Relaxed structures from a DFT study of a Si dangling bond (backed by three Si) near the interface of Al2O3 on Si(001)

They can include metastable forms and reference structures, such as a clean host or a free molecule. Learned potentials proposed many of the starting structures, and made any amorphous part.

A reaction's end (Al54H5O94Si104, net moment 1 μB), relaxed in r2SCAN:
257
Lattice="10.8885 0 0 0 10.8885 0 0.0498 0.3116 31.9149" pbc="T T T"
O 1.442 4.253 0.025
O 4.044 7.083 0.101
Si 0.226 5.299 0.518
Si 5.121 5.915 0.52
Si 6.019 10.43 0.477
Si 8.361 2.583 0.551
Si 7.798 8.796 0.633
Si 10.697 0.461 0.705
Si 2.564 3.206 0.685
Si 3.04 8.241 0.69
Si 6.86 1.341 1.84
Si 1.381 6.963 1.802
Si 6.837 6.985 1.804
Si 9.562 4.169 1.873
Si 9.514 9.723 1.931
Si 1.442 1.57 1.959
Si 4.11 4.35 1.978
Si 4.308 9.685 1.965
Si 2.851 0.163 3.222
Si 5.515 2.847 3.15
Si 8.209 5.6 3.157
Si 0.051 8.319 3.187
Si 0.011 2.869 3.322
Si 2.712 5.667 3.307
Si 5.555 8.281 3.337
Si 8.198 0.157 3.364
Si 6.862 4.225 4.54
Si 4.16 1.544 4.596
Si 1.387 4.258 4.644
Si 9.562 6.962 4.563
Si 1.434 9.684 4.553
Si 9.572 1.516 4.687
Si 4.121 6.971 4.654
Si 6.876 9.646 4.703
Si 5.497 5.571 5.942
Si 0.078 0.133 5.962
Si 5.492 0.165 5.989
Si 2.773 2.881 5.964
Si 8.198 2.903 5.982
Si 0.025 5.621 5.975
Si 2.766 8.345 5.976
Si 8.247 8.29 6.01
Si 1.417 1.507 7.332
Si 4.138 4.235 7.319
Si 9.564 4.255 7.344
Si 6.851 6.928 7.335
Si 1.409 6.975 7.335
Si 4.119 9.692 7.348
Si 9.612 9.675 7.337
Si 6.855 1.527 7.352
Si 2.759 0.147 8.711
Si 8.241 0.151 8.688
Si 0.038 2.868 8.687
Si 5.482 2.89 8.695
Si 2.783 5.598 8.678
Si 8.211 5.597 8.716
Si 0.062 8.331 8.708
Si 5.49 8.311 8.687
Si 4.126 1.518 10.037
Si 1.408 4.237 10.03
Si 6.873 9.672 10.039
Si 9.576 1.51 10.088
Si 6.852 4.232 10.069
Si 4.14 6.945 10.067
Si 9.573 6.988 10.051
Si 1.399 9.681 10.095
Si 5.526 0.181 11.365
Si 2.748 2.853 11.387
Si 8.18 2.859 11.442
Si 0.047 5.617 11.371
Si 5.538 5.614 11.443
Si 2.764 8.296 11.422
Si 8.216 8.325 11.44
Si 0.032 0.142 11.477
Si 4.164 4.18 12.697
Si 9.543 4.294 12.712
Si 4.186 9.69 12.675
Si 1.406 1.523 12.81
Si 6.833 1.484 12.841
Si 1.383 6.935 12.786
Si 6.906 6.968 12.856
Si 9.523 9.684 12.857
Si 2.822 5.52 14.013
Si 10.844 2.943 14.062
Si 5.529 8.423 14.106
Si 2.855 10.992 14.064
Si 5.449 2.862 14.171
Si 8.273 5.572 14.233
Si 10.877 8.276 14.172
Si 8.15 0.148 14.283
Si 4.148 6.974 15.265
Si 1.442 4.192 15.371
Si 1.436 9.676 15.373
Si 9.497 1.66 15.528
Si 6.826 4.195 15.543
Si 4.098 1.473 15.564
Si 9.596 6.943 15.692
Si 6.764 9.682 15.725
Si 0.458 0.606 16.42
Si 2.157 2.284 16.578
Si 2.67 8.139 16.623
Si 5.682 5.902 16.651
Si 0.516 5.805 16.765
Si 7.968 8.097 17.036
Si 5.586 0.43 17.102
Si 7.951 2.728 17.052
O 1.571 7.017 17.168
O 6.846 6.901 17.297
O 6.96 1.383 17.517
H 0.143 0.315 17.848
H 4.885 5.358 17.768
O 3.596 8.72 17.799
O 2.196 2.354 18.241
O 0.425 5.036 18.21
O 8.512 8.75 18.405
O 8.285 3.349 18.481
O 5.184 0.375 18.739
Al 1.608 0.851 19.288
Al 1.062 3.627 19.252
O 1.499 10.026 19.279
Al 7.018 0.886 19.417
Al 3.737 8.264 19.458
O 8.779 0.61 19.607
O 2.504 4.672 19.588
O 5.439 7.617 19.597
O 0.338 2.053 19.679
O 5.424 4.696 19.828
Al 1.165 6.048 19.755
O 7.924 5.616 19.865
Al 8.643 9.635 19.94
Al 6.261 6.157 20.036
O 2.253 7.473 20.004
O 10.694 7.206 20.096
Al 7.631 3.779 20.154
O 6.582 2.296 20.323
O 6.904 10.163 20.323
Al 4.431 0.202 20.426
Al 0.86 8.78 20.357
O 2.886 1.046 20.515
Al 9.829 1.603 20.631
Al 3.907 4.426 20.574
O 0.285 4.679 20.583
Al 9.124 6.633 20.711
O 4.284 9.394 20.708
O 10.172 9.626 20.804
Al 6.028 8.704 20.98
O 8.08 8.107 21.094
O 9.072 3.135 21.168
O 4.135 3.032 21.627
O 6.106 6.621 21.787
O 5.229 0.729 21.928
O 10.62 0.929 22.04
O 3.406 5.494 22.002
Al 2.81 1.909 22.061
Al 5.851 2.5 22.072
O 6.931 4.057 22.063
O 1.378 9.21 22.114
Al 10.438 4.432 22.151
O 9.087 5.689 22.239
O 1.523 3.116 22.376
Al 10.64 10.032 22.516
O 6.22 9.134 22.745
Al 4.652 6.463 22.755
O 7.368 1.669 22.916
Al 8.207 8.439 22.901
Al 6.672 10.928 22.909
Al 8.327 3.118 22.984
Al 2.172 4.645 22.977
O 0.717 5.603 23.07
Al 7.225 5.573 23.11
O 9.998 8.299 23.183
O 8.36 10.219 23.236
O 2.181 0.894 23.336
O 3.978 7.961 23.257
Al 2.425 8.764 23.413
Al 0.426 1.801 23.515
O 10.072 3.163 23.451
O 5.291 2.729 23.967
O 5.485 5.564 23.99
Al 10.9 6.988 23.962
O 7.657 7.141 23.97
O 10.75 10.822 24.242
O 7.959 4.349 24.321
Al 4.983 9.175 24.271
O 2.989 4.127 24.428
O 5.741 10.824 24.503
O 1.461 7.842 24.585
Al 4.748 4.2 24.712
O 3.207 9.757 24.722
Al 9.133 10.49 24.828
Al 2.16 0.447 25.088
Al 5.082 1.42 25.09
O 1.044 2.053 25.301
O 10.251 6.17 25.385
Al 8.865 5.069 25.617
O 5.696 8.275 25.631
O 3.455 1.576 25.706
Al 7.392 7.671 25.663
O 8.543 9.053 25.68
Al 2.312 3.166 25.858
O 8.563 0.619 26.176
Al 2.011 8.444 26.201
O 1.444 10.228 26.428
O 4.477 4.325 26.49
O 7.709 6.091 26.469
O 5.878 2.018 26.564
O 1.843 4.915 26.558
O 9.874 4.221 26.825
O 3.467 7.429 26.753
Al 0.278 5.752 26.941
Al 3.39 5.697 27.072
Al 7.358 1.37 27.17
O 0.827 7.537 27.224
Al 8.217 9.752 27.344
Al 5.176 8.098 27.4
O 7.235 8.284 27.628
Al 4.713 2.844 27.677
O 2.716 2.872 27.739
Al 0.394 10.869 27.712
O 9.934 9.721 27.919
Al 9.671 2.976 28.004
O 7.965 2.628 28.19
O 5.626 6.524 28.243
Al 7.599 6.603 28.213
O 7.042 10.879 28.192
O 10.617 1.517 28.336
O 4.674 9.409 28.372
O 9.455 6.859 28.496
Al 10.62 8.141 28.478
O 0.526 5.216 28.701
O 4.414 1.326 28.767
Al 2.684 1.504 28.942
Al 1.908 4.17 28.882
O 3.311 5.261 28.853
O 1.762 10.899 28.933
O 5.592 3.755 28.956
Al 5.455 10.733 29.106
O 7.977 5.185 29.272
Al 4.998 5.384 29.411
Al 7.273 3.617 29.53
Al 9.813 5.392 29.613
O 9.916 3.503 29.695
O 1.65 2.664 29.904
O 0.358 8.615 29.984
H 7.367 7.54 30.054
Al 10.85 2.064 30.187
Al 1.339 9.926 30.385
O 5.728 10.907 30.822
H 9.336 8.513 30.907
O 5.525 5.53 31.029
O 8.412 8.817 30.998
O 0.394 0.435 31.058
O 7.53 3.154 31.157
O 10.275 6.03 31.165
O 2.606 9.554 31.44
H 3.43 2.896 31.522
O 9.781 1.99 31.898

A reaction's end (Al54H5O94Si104, net moment 1 μB), relaxed in r2SCAN:
257
Lattice="10.8885 0 0 0 10.8885 0 0.0498 0.3116 31.9149" pbc="T T T"
O 1.451 4.251 0.035
O 4.041 7.109 0.101
Si 8.367 2.583 0.545
Si 0.233 5.299 0.518
Si 5.103 5.927 0.52
Si 5.977 10.463 0.531
Si 10.698 0.445 0.683
Si 2.565 3.2 0.692
Si 3.041 8.265 0.707
Si 7.726 8.827 0.658
Si 1.378 6.972 1.796
Si 6.822 6.982 1.804
Si 6.856 1.368 1.852
Si 9.563 4.171 1.869
Si 9.505 9.712 1.9
Si 1.431 1.562 1.954
Si 4.102 4.358 1.981
Si 4.29 9.693 2.007
Si 2.83 0.172 3.242
Si 5.51 2.864 3.16
Si 8.206 5.602 3.152
Si 0.04 8.321 3.178
Si 0.006 2.866 3.319
Si 2.704 5.675 3.306
Si 8.199 0.153 3.35
Si 5.554 8.282 3.35
Si 6.858 4.236 4.546
Si 4.154 1.552 4.6
Si 1.382 4.26 4.64
Si 9.557 6.966 4.56
Si 1.416 9.685 4.558
Si 9.565 1.514 4.683
Si 4.113 6.974 4.66
Si 6.879 9.652 4.704
Si 5.491 5.577 5.948
Si 0.067 0.136 5.967
Si 5.488 0.169 5.987
Si 2.768 2.888 5.967
Si 8.193 2.905 5.98
Si 0.02 5.622 5.972
Si 2.756 8.348 5.978
Si 8.245 8.293 6.011
Si 1.412 1.51 7.333
Si 4.133 4.239 7.323
Si 9.56 4.256 7.343
Si 6.847 6.934 7.337
Si 1.402 6.976 7.336
Si 4.114 9.695 7.345
Si 9.606 9.677 7.343
Si 6.85 1.53 7.351
Si 2.754 0.151 8.71
Si 8.234 0.154 8.69
Si 0.033 2.871 8.688
Si 5.478 2.893 8.696
Si 2.777 5.601 8.681
Si 8.207 5.599 8.715
Si 0.058 8.333 8.71
Si 5.484 8.316 8.688
Si 4.122 1.52 10.037
Si 1.404 4.239 10.031
Si 6.867 9.676 10.041
Si 9.572 1.512 10.088
Si 6.849 4.234 10.069
Si 4.136 6.948 10.068
Si 9.569 6.989 10.052
Si 1.396 9.682 10.095
Si 5.521 0.184 11.367
Si 2.744 2.855 11.387
Si 8.177 2.861 11.443
Si 0.044 5.619 11.372
Si 5.535 5.616 11.443
Si 2.761 8.299 11.423
Si 8.212 8.326 11.44
Si 0.028 0.144 11.476
Si 4.161 4.181 12.697
Si 9.54 4.295 12.712
Si 4.182 9.692 12.676
Si 1.403 1.524 12.81
Si 6.83 1.486 12.842
Si 1.38 6.937 12.786
Si 6.903 6.969 12.856
Si 9.52 9.685 12.856
Si 2.82 5.522 14.012
Si 10.841 2.944 14.062
Si 5.527 8.424 14.105
Si 2.852 10.994 14.064
Si 5.447 2.864 14.172
Si 8.27 5.573 14.233
Si 10.875 8.278 14.173
Si 8.148 0.149 14.283
Si 4.147 6.975 15.264
Si 1.44 4.192 15.37
Si 1.433 9.677 15.374
Si 9.495 1.66 15.528
Si 6.823 4.196 15.544
Si 4.096 1.473 15.565
Si 9.594 6.942 15.692
Si 6.762 9.682 15.725
Si 0.456 0.606 16.422
Si 2.156 2.284 16.578
Si 2.67 8.14 16.622
Si 5.68 5.903 16.652
Si 0.516 5.806 16.764
Si 7.967 8.097 17.035
Si 5.585 0.43 17.102
Si 7.949 2.728 17.052
O 1.571 7.018 17.167
O 6.845 6.901 17.298
O 6.959 1.382 17.517
H 0.143 0.316 17.85
H 4.882 5.362 17.768
O 3.598 8.72 17.798
O 2.196 2.354 18.241
O 0.43 5.036 18.208
O 8.513 8.75 18.403
O 8.283 3.347 18.481
O 5.184 0.374 18.739
Al 1.611 0.85 19.288
Al 1.062 3.625 19.253
O 1.503 10.025 19.277
Al 7.019 0.884 19.416
Al 3.738 8.264 19.456
O 8.78 0.608 19.605
O 2.506 4.668 19.592
O 5.439 7.616 19.596
O 0.34 2.05 19.683
O 5.428 4.693 19.827
Al 1.167 6.046 19.755
O 7.927 5.614 19.864
Al 8.646 9.634 19.939
Al 6.264 6.156 20.033
O 2.255 7.471 20.002
O 10.696 7.205 20.094
Al 7.629 3.777 20.154
O 6.581 2.292 20.323
O 6.905 10.161 20.321
Al 4.434 0.201 20.427
Al 0.862 8.779 20.354
O 2.889 1.046 20.514
Al 9.829 1.6 20.632
Al 3.911 4.423 20.574
O 0.282 4.678 20.578
Al 9.128 6.63 20.709
O 4.285 9.393 20.708
O 10.176 9.627 20.802
Al 6.029 8.703 20.978
O 8.084 8.106 21.092
O 9.072 3.132 21.167
O 4.139 3.031 21.633
O 6.111 6.619 21.784
O 5.23 0.726 21.932
O 10.616 0.927 22.044
O 3.412 5.493 22
Al 2.811 1.909 22.061
Al 5.854 2.495 22.073
O 6.932 4.054 22.061
Al 10.443 4.43 22.149
O 1.384 9.21 22.109
O 9.09 5.687 22.238
O 1.524 3.118 22.372
Al 10.647 10.03 22.515
O 6.222 9.133 22.743
Al 4.657 6.462 22.752
O 7.373 1.664 22.913
Al 8.21 8.436 22.898
Al 6.675 10.926 22.914
Al 8.33 3.116 22.981
Al 2.178 4.644 22.975
O 0.725 5.603 23.059
Al 7.228 5.57 23.107
O 10.002 8.298 23.177
O 2.176 0.897 23.336
O 3.983 7.957 23.259
O 8.359 10.211 23.251
Al 2.431 8.764 23.409
Al 0.429 1.802 23.515
O 10.074 3.164 23.451
O 5.301 2.723 23.976
O 5.49 5.563 23.986
Al 10.903 6.984 23.953
O 7.658 7.14 23.967
O 10.757 10.816 24.245
O 7.955 4.344 24.319
Al 4.985 9.174 24.271
O 2.996 4.122 24.425
O 5.747 10.821 24.508
O 1.466 7.84 24.575
Al 4.756 4.198 24.709
O 3.212 9.763 24.709
Al 9.146 10.467 24.835
Al 2.156 0.439 25.088
Al 5.083 1.413 25.096
O 1.045 2.051 25.302
O 10.252 6.151 25.363
Al 8.864 5.062 25.611
O 5.708 8.279 25.634
O 3.454 1.57 25.705
Al 7.403 7.668 25.663
O 8.584 9.022 25.69
Al 2.319 3.159 25.855
O 8.55 0.57 26.2
Al 1.996 8.428 26.202
O 1.445 10.213 26.434
O 4.494 4.329 26.486
O 7.719 6.092 26.471
O 5.878 1.992 26.581
O 1.853 4.906 26.554
O 9.876 4.212 26.814
O 3.468 7.433 26.751
Al 0.28 5.741 26.921
Al 3.399 5.699 27.065
Al 7.359 1.348 27.194
O 0.804 7.514 27.188
Al 8.247 9.747 27.342
Al 5.181 8.106 27.401
O 7.244 8.294 27.639
O 2.741 2.881 27.739
Al 4.726 2.856 27.68
Al 0.417 10.852 27.74
Al 9.679 2.972 27.999
O 9.947 9.713 27.968
O 7.971 2.624 28.184
O 5.632 6.533 28.239
Al 7.613 6.609 28.215
O 7.069 10.867 28.248
O 10.624 1.511 28.331
O 4.683 9.421 28.372
O 9.455 6.867 28.513
Al 10.649 8.122 28.498
O 0.521 5.212 28.685
O 4.434 1.346 28.801
O 3.318 5.27 28.846
Al 1.912 4.184 28.872
O 1.801 10.933 28.933
Al 2.702 1.535 28.954
O 5.603 3.767 28.955
Al 5.447 10.746 29.119
O 7.981 5.183 29.267
Al 5.003 5.394 29.408
Al 7.284 3.617 29.525
Al 9.817 5.396 29.611
O 9.915 3.499 29.69
O 1.652 2.684 29.901
O 0.607 8.556 29.886
H 7.323 7.456 30.094
Al 10.857 2.062 30.177
H 7.676 9.574 30.412
Al 1.408 9.936 30.375
O 5.787 10.86 30.836
O 8.172 8.935 30.944
O 0.393 0.421 31.034
O 5.511 5.542 31.031
O 7.53 3.147 31.152
O 10.286 6.01 31.163
H 3.434 2.887 31.531
O 2.641 9.64 31.497
O 9.781 1.981 31.888

A reaction's end (Al54H5O94Si104, net moment 1 μB), relaxed in r2SCAN:
257
Lattice="10.8885 0 0 0 10.8885 0 0.0498 0.3116 31.9149" pbc="T T T"
O 4.063 7.053 0.078
Si 6.08 10.382 0.446
Si 5.14 5.895 0.525
Si 8.363 2.57 0.554
Si 0.202 5.295 0.551
Si 10.714 0.483 0.729
Si 2.539 3.233 0.661
Si 3.046 8.207 0.655
Si 7.87 8.74 0.733
Si 6.878 1.308 1.819
Si 1.391 6.955 1.804
Si 6.842 6.953 1.84
Si 9.558 4.141 1.89
Si 4.322 9.67 1.912
Si 1.456 1.589 1.958
Si 4.107 4.335 1.967
Si 9.565 9.741 1.955
Si 5.514 2.813 3.122
Si 2.872 0.154 3.188
Si 8.221 5.577 3.179
Si 0.071 8.308 3.196
Si 0.026 2.86 3.33
Si 2.718 5.651 3.308
Si 5.547 8.282 3.328
Si 8.204 0.143 3.358
Si 6.857 4.194 4.533
Si 1.455 9.683 4.546
Si 4.165 1.526 4.592
Si 9.573 6.954 4.575
Si 9.579 1.504 4.691
Si 1.393 4.251 4.658
Si 4.123 6.962 4.657
Si 6.876 9.64 4.701
Si 5.499 5.553 5.936
Si 0.086 0.121 5.962
Si 5.493 0.154 5.994
Si 2.78 2.865 5.965
Si 8.202 2.888 5.984
Si 0.032 5.614 5.988
Si 2.77 8.338 5.977
Si 8.246 8.28 6.009
Si 1.419 1.497 7.332
Si 4.14 4.222 7.317
Si 9.566 4.242 7.344
Si 6.852 6.914 7.328
Si 1.411 6.972 7.338
Si 4.121 9.684 7.349
Si 9.613 9.666 7.334
Si 6.858 1.515 7.353
Si 2.759 0.138 8.713
Si 8.244 0.141 8.69
Si 0.038 2.855 8.688
Si 5.484 2.881 8.696
Si 2.785 5.588 8.677
Si 8.213 5.587 8.716
Si 0.061 8.324 8.711
Si 5.491 8.298 8.684
Si 4.127 1.508 10.039
Si 1.408 4.227 10.03
Si 6.873 9.661 10.039
Si 9.577 1.501 10.094
Si 6.853 4.223 10.072
Si 4.141 6.935 10.069
Si 9.572 6.979 10.055
Si 1.397 9.674 10.099
Si 5.527 0.171 11.365
Si 2.748 2.845 11.387
Si 8.182 2.85 11.444
Si 0.049 5.607 11.371
Si 5.538 5.605 11.444
Si 2.764 8.287 11.422
Si 8.215 8.315 11.441
Si 0.032 0.133 11.481
Si 4.163 4.172 12.698
Si 9.543 4.286 12.713
Si 4.185 9.682 12.674
Si 1.406 1.516 12.812
Si 6.834 1.476 12.84
Si 1.382 6.928 12.785
Si 6.905 6.96 12.857
Si 9.522 9.675 12.857
Si 2.822 5.514 14.014
Si 10.844 2.937 14.065
Si 5.527 8.415 14.107
Si 2.855 10.984 14.065
Si 5.45 2.854 14.17
Si 8.274 5.566 14.235
Si 10.876 8.268 14.174
Si 8.151 0.141 14.285
Si 4.146 6.968 15.269
Si 1.442 4.189 15.373
Si 1.434 9.668 15.376
Si 9.498 1.653 15.533
Si 6.825 4.189 15.543
Si 4.1 1.466 15.565
Si 9.594 6.937 15.698
Si 6.763 9.674 15.726
Si 0.464 0.604 16.422
Si 2.162 2.282 16.576
Si 2.667 8.132 16.625
Si 5.682 5.896 16.653
Si 0.515 5.8 16.768
Si 7.95 2.724 17.05
Si 7.965 8.092 17.04
Si 5.587 0.422 17.099
O 1.572 7.01 17.186
O 6.844 6.894 17.313
O 6.959 1.379 17.522
H 4.884 5.354 17.77
O 3.59 8.722 17.803
H 0.159 0.321 17.855
O 2.199 2.354 18.243
O 0.422 5.033 18.218
O 8.503 8.748 18.414
O 8.278 3.342 18.485
O 5.19 0.368 18.744
Al 1.074 3.625 19.246
Al 1.606 0.85 19.28
O 1.504 10.024 19.293
Al 7.016 0.887 19.412
Al 3.731 8.271 19.46
O 8.778 0.609 19.61
O 2.515 4.675 19.581
O 5.434 7.623 19.601
O 0.341 2.056 19.682
Al 1.17 6.048 19.747
O 5.437 4.691 19.836
O 7.925 5.616 19.862
Al 8.643 9.639 19.942
Al 6.263 6.163 20.021
O 2.253 7.473 20.017
Al 7.62 3.78 20.146
O 10.695 7.202 20.096
O 6.579 2.291 20.33
O 6.905 10.172 20.346
Al 4.43 0.203 20.422
Al 0.86 8.776 20.361
O 2.886 1.048 20.512
Al 9.829 1.608 20.626
Al 3.912 4.427 20.571
O 0.309 4.676 20.595
Al 9.123 6.636 20.701
O 4.281 9.396 20.716
O 10.171 9.622 20.811
Al 6.023 8.707 20.981
O 8.08 8.107 21.093
O 9.069 3.14 21.168
O 4.133 3.036 21.63
O 6.106 6.618 21.782
O 5.215 0.733 21.935
O 10.62 0.934 22.038
O 3.407 5.493 22.005
Al 2.819 1.9 22.062
Al 5.848 2.502 22.071
O 6.929 4.056 22.067
Al 10.432 4.439 22.147
O 1.378 9.207 22.124
O 9.086 5.695 22.233
O 1.531 3.104 22.397
Al 10.643 10.039 22.516
Al 4.653 6.464 22.75
O 6.215 9.131 22.752
O 7.362 1.669 22.923
Al 8.215 8.443 22.889
Al 6.665 10.928 22.897
Al 8.326 3.117 22.977
Al 2.171 4.645 22.977
O 0.713 5.601 23.082
Al 7.226 5.574 23.096
O 10 8.305 23.194
O 8.356 10.221 23.225
O 2.187 0.88 23.339
O 3.98 7.96 23.27
Al 2.427 8.765 23.42
Al 0.429 1.809 23.508
O 10.071 3.169 23.451
O 5.287 2.738 23.971
O 5.489 5.573 23.992
Al 10.909 6.996 23.965
O 7.662 7.143 23.953
O 10.74 10.832 24.243
O 7.969 4.355 24.317
Al 4.989 9.174 24.277
O 2.985 4.146 24.44
O 5.737 10.827 24.504
O 1.466 7.845 24.599
Al 4.747 4.21 24.713
O 3.207 9.743 24.751
Al 9.119 10.505 24.815
Al 2.162 0.455 25.088
Al 5.081 1.426 25.088
O 1.043 2.059 25.302
O 10.261 6.197 25.403
Al 8.887 5.074 25.6
Al 7.395 7.672 25.631
O 5.71 8.279 25.646
O 3.454 1.583 25.706
O 8.514 9.068 25.67
Al 2.31 3.173 25.859
O 8.553 0.636 26.166
Al 2.035 8.472 26.198
O 7.714 6.096 26.44
O 1.439 10.248 26.422
O 4.48 4.338 26.494
O 5.869 2.027 26.567
O 1.835 4.925 26.577
O 9.882 4.25 26.841
O 3.478 7.429 26.759
Al 0.283 5.781 26.962
Al 3.388 5.699 27.071
Al 7.356 1.394 27.166
O 0.847 7.577 27.259
Al 8.196 9.769 27.323
Al 5.179 8.097 27.407
O 2.717 2.881 27.737
Al 4.706 2.851 27.681
O 7.262 8.289 27.686
Al 0.378 10.897 27.688
O 9.919 9.744 27.883
Al 9.668 2.987 28
O 7.96 2.662 28.18
Al 7.605 6.584 28.161
O 7.038 10.896 28.18
O 10.598 1.527 28.34
O 5.657 6.537 28.264
O 4.669 9.424 28.345
O 9.458 6.864 28.49
Al 10.588 8.176 28.457
O 0.542 5.258 28.732
O 4.4 1.331 28.774
Al 2.667 1.503 28.937
Al 1.912 4.184 28.89
O 3.32 5.274 28.855
O 1.739 10.891 28.922
O 5.592 3.764 28.953
Al 5.448 10.742 29.092
O 7.962 5.233 29.295
Al 5.004 5.392 29.421
Al 7.271 3.644 29.537
Al 9.815 5.392 29.607
O 9.915 3.532 29.683
O 1.633 2.67 29.885
O 0.16 8.725 30.031
Al 10.837 2.084 30.208
Al 1.306 9.95 30.392
H 9.697 8.686 30.806
O 5.774 10.868 30.795
O 5.571 5.531 31.025
O 0.425 0.466 31.07
O 7.547 3.163 31.148
O 10.195 6.065 31.196
O 8.826 8.295 31.223
O 2.598 9.437 31.338
H 9.163 7.353 31.38
H 3.399 2.95 31.476
O 9.789 1.995 31.861
O 1.448 4.578 31.892
